Relaxed surfaces of V5Ti2C4N3 (R-3m)

Miller indices refer to the conventional cell with roughly a = 2.9 Å, c = 51.9 Å. A slab's termination, or an adsorbate's site, needn't be the most stable one. Unless it was free, the lattice is the bulk crystal's, which may come from another functional.

A (01-18) slab (20 C, 15 N, 10 Ti and 25 V atoms), relaxed in r2SCAN:
70
Lattice="2.8918 0 0 0 18.7291 0 0 0 28.8877" pbc="T T F"
V 0 11.367 7.766
N 1.446 9.998 7.932
C 1.446 12.492 8.572
C 0 6.948 8.907
V 1.446 8.329 8.917
Ti 1.446 5.484 9.354
N 0 3.958 9.602
V 1.446 10.748 9.804
V 0 13.217 9.858
Ti 1.446 2.514 10.078
N 0 9.213 10.151
C 0 0.893 10.359
C 1.446 14.211 10.912
C 0 11.659 10.965
V 1.446 18.41 10.974
V 0 7.439 11.073
C 1.446 6.026 11.323
Ti 0 4.605 11.705
N 1.446 16.613 11.949
N 1.446 3.092 11.988
V 0 9.907 12.098
V 0 15.057 12.085
V 1.446 12.512 12.191
Ti 0 1.613 12.432
N 1.446 8.362 12.369
C 1.446 0.191 12.837
V 0 17.475 13.198
C 1.446 10.74 13.264
C 0 13.36 13.315
V 1.446 6.547 13.365
C 0 5.15 13.706
Ti 1.446 3.705 14.077
N 0 15.709 14.25
N 0 2.22 14.444
V 1.446 9.005 14.387
V 0 11.585 14.444
V 1.446 14.164 14.501
N 0 7.461 14.638
Ti 1.446 0.736 14.811
C 0 18.019 15.182
V 1.446 16.623 15.523
C 0 9.81 15.572
C 1.446 12.429 15.624
V 0 5.695 15.69
C 1.446 4.25 16.051
Ti 0 2.828 16.455
N 1.446 14.808 16.519
V 1.446 10.658 16.696
V 0 8.113 16.803
V 0 13.263 16.79
N 1.446 1.349 16.9
N 1.446 6.556 16.939
Ti 0 18.565 17.183
C 1.446 17.144 17.564
V 0 15.731 17.815
V 1.446 4.76 17.913
C 0 11.511 17.923
C 1.446 8.959 17.976
C 0 3.548 18.529
N 0 13.957 18.737
Ti 1.446 1.926 18.81
V 0 9.953 19.029
V 1.446 12.422 19.083
N 0 0.483 19.285
Ti 1.446 17.686 19.534
V 1.446 14.841 19.971
C 0 16.222 19.98
C 1.446 10.678 20.316
N 1.446 13.172 20.956
V 0 11.803 21.122

A (01-12) slab (20 C, 15 N, 10 Ti and 25 V atoms), relaxed in r2SCAN:
70
Lattice="2.8918 0 0 0 17.5774 0 0 0 28.954" pbc="T T F"
V 0 12.259 7.611
C 1.446 10.949 7.887
V 0 14.928 7.943
N 1.446 13.497 8.438
C 1.446 16.108 8.542
Ti 0 9.685 8.712
N 1.446 8.306 9.351
V 0 17.066 9.647
V 1.446 12.005 9.832
V 1.446 14.621 10.141
Ti 0 7.02 10.165
C 1.446 0.663 10.445
C 0 10.705 10.48
C 1.446 5.681 10.788
N 0 13.223 10.836
N 1.446 3.14 11.045
C 0 15.787 11.068
Ti 1.446 9.44 11.224
V 0 1.793 11.436
V 0 4.373 11.628
N 0 8.046 11.894
V 1.446 16.905 12.058
V 0 11.742 12.299
V 0 14.392 12.584
Ti 1.446 6.689 12.669
C 0 0.438 12.958
C 1.446 10.483 13.015
N 0 2.941 13.276
N 1.446 12.978 13.264
C 0 5.421 13.407
C 1.446 15.5 13.532
Ti 0 9.185 13.755
V 1.446 1.535 13.918
V 1.446 4.175 14.166
N 1.446 7.837 14.477
V 0 16.626 14.477
V 1.446 11.5 14.788
V 1.446 14.14 15.036
Ti 0 6.489 15.2
C 1.446 0.175 15.422
C 0 10.253 15.547
N 1.446 2.697 15.691
N 0 12.734 15.678
C 1.446 5.191 15.939
C 0 15.237 15.996
Ti 1.446 8.985 16.285
V 0 1.282 16.37
V 0 3.933 16.655
V 1.446 16.347 16.896
N 0 7.628 17.06
V 0 11.302 17.326
V 0 13.881 17.518
Ti 1.446 6.234 17.73
N 1.446 12.534 17.909
C 0 17.464 17.886
N 0 2.451 18.118
C 1.446 9.994 18.166
C 0 4.969 18.474
C 1.446 15.012 18.509
V 1.446 1.053 18.813
Ti 0 8.654 18.789
V 1.446 3.669 19.123
V 0 16.185 19.307
N 1.446 7.368 19.603
Ti 0 5.99 20.242
C 1.446 17.144 20.412
N 1.446 2.177 20.516
V 0 0.746 21.011
C 1.446 4.726 21.068
V 0 3.415 21.343

A (01-15) slab (20 C, 15 N, 10 Ti and 25 V atoms), relaxed in r2SCAN with the first 37 atoms held:
70
Lattice="2.8918 0 0 1.4459 17.9889 0 0 0 29.4179" pbc="T T F"
N 1.446 1.106 11.82
Ti 2.892 4.919 11.872
V 1.446 9.986 12.222
V 1.446 17.608 12.324
C 1.446 3.528 12.398
V 2.892 15.083 12.58
C 2.892 8.649 12.761
V 1.446 12.559 12.836
V 2.892 2.192 12.937
Ti 1.446 7.259 13.288
N 2.892 11.072 13.339
C 1.446 16.064 13.672
N 2.892 5.798 13.798
C 2.892 13.521 13.924
N 2.892 0.525 14.256
Ti 1.446 4.338 14.308
V 2.892 9.405 14.658
C 2.892 2.947 14.834
V 2.892 17.027 14.76
V 1.446 14.502 15.016
C 1.446 8.068 15.197
V 2.892 11.978 15.272
V 1.446 1.61 15.373
Ti 2.892 6.678 15.724
N 1.446 10.491 15.775
C 2.892 15.483 16.108
N 1.446 5.217 16.234
C 1.446 12.94 16.36
Ti 2.892 3.757 16.744
N 2.892 17.933 16.692
V 1.446 8.824 17.094
V 1.446 16.446 17.196
C 1.446 2.366 17.27
V 2.892 13.921 17.452
C 2.892 7.487 17.634
V 1.446 11.397 17.708
V 2.892 1.029 17.809
V 1.446 11.051 7.62
C 2.892 9.718 7.724
V 1.446 13.674 8.287
Ti 1.446 8.346 8.38
N 2.892 12.189 8.587
N 2.892 6.885 8.814
C 2.892 14.774 9.025
Ti 1.446 5.526 9.45
V 2.892 10.53 9.788
C 2.892 3.942 9.891
V 1.446 15.581 10.243
C 1.446 9.161 10.261
V 2.892 13.086 10.423
V 1.446 2.803 10.624
Ti 2.892 7.809 10.832
N 1.446 11.612 10.94
C 2.892 16.642 11.212
N 1.446 6.349 11.287
C 1.446 14.114 11.483
N 2.892 10.023 17.914
Ti 1.446 6.015 18.107
C 1.446 14.886 18.537
N 2.892 4.647 18.74
C 2.892 12.41 18.872
N 1.446 17.412 19.005
Ti 1.446 3.174 19.18
V 2.892 15.935 19.569
V 1.446 13.483 19.833
C 2.892 1.827 19.864
V 1.446 0.465 20.089
C 2.892 14.374 21.019
N 2.892 16.94 21.314
V 1.446 15.605 21.666

A (0 1 -1 11) slab (20 C, 15 N, 10 Ti and 25 V atoms), relaxed in r2SCAN with the first 27 atoms held:
70
Lattice="2.8918 0 0 1.4459 19.7611 0 0 0 26.5365" pbc="T T F"
C 2.892 11.132 11.242
Ti 2.892 18.209 11.185
C 1.446 16.731 11.352
V 2.892 15.302 11.545
V 1.446 6.777 11.785
N 2.892 5.212 11.907
V 2.892 9.287 12.159
N 2.892 13.362 12.412
V 1.446 11.797 12.534
V 2.892 3.272 12.774
C 1.446 1.843 12.967
Ti 2.892 0.366 13.134
C 2.892 7.442 13.077
N 2.892 18.586 13.268
Ti 1.446 17.045 13.402
C 1.446 9.969 13.46
C 2.892 15.567 13.57
V 1.446 14.139 13.763
V 2.892 5.614 14.003
N 1.446 4.048 14.124
V 1.446 8.123 14.377
N 1.446 12.198 14.63
V 2.892 10.633 14.751
V 1.446 2.108 14.991
C 2.892 0.68 15.184
C 1.446 6.278 15.294
Ti 2.892 18.963 15.352
N 2.892 7.351 7.65
V 1.446 8.658 7.631
V 2.892 11.467 7.909
C 1.446 4.189 8.346
V 2.892 5.57 8.473
Ti 2.892 2.689 8.645
C 2.892 9.713 8.635
N 1.446 1.15 8.709
C 1.446 12.295 8.873
C 2.892 17.779 9.026
Ti 1.446 19.424 8.99
V 1.446 16.486 9.45
V 2.892 7.883 9.644
N 1.446 6.296 9.794
V 1.446 10.42 9.995
V 2.892 12.993 10.223
N 1.446 14.551 10.227
V 1.446 4.427 10.543
C 2.892 2.991 10.671
Ti 1.446 1.536 10.888
C 1.446 8.607 10.891
N 1.446 19.75 10.964
C 2.892 8.797 15.643
Ti 2.892 15.878 15.648
N 1.446 17.42 15.57
C 1.446 14.426 15.864
V 2.892 12.99 15.985
N 2.892 2.78 16.313
V 1.446 4.45 16.315
V 2.892 6.874 16.673
N 2.892 11.13 16.73
V 1.446 9.558 16.87
V 2.892 0.911 17.087
C 2.892 5.11 17.383
Ti 1.446 17.741 17.544
C 2.892 19.383 17.51
N 2.892 16.265 17.828
C 1.446 7.691 17.931
Ti 1.446 14.728 17.89
V 1.446 11.86 18.048
C 2.892 13.233 18.186
V 2.892 8.712 18.831
N 1.446 10.084 18.834
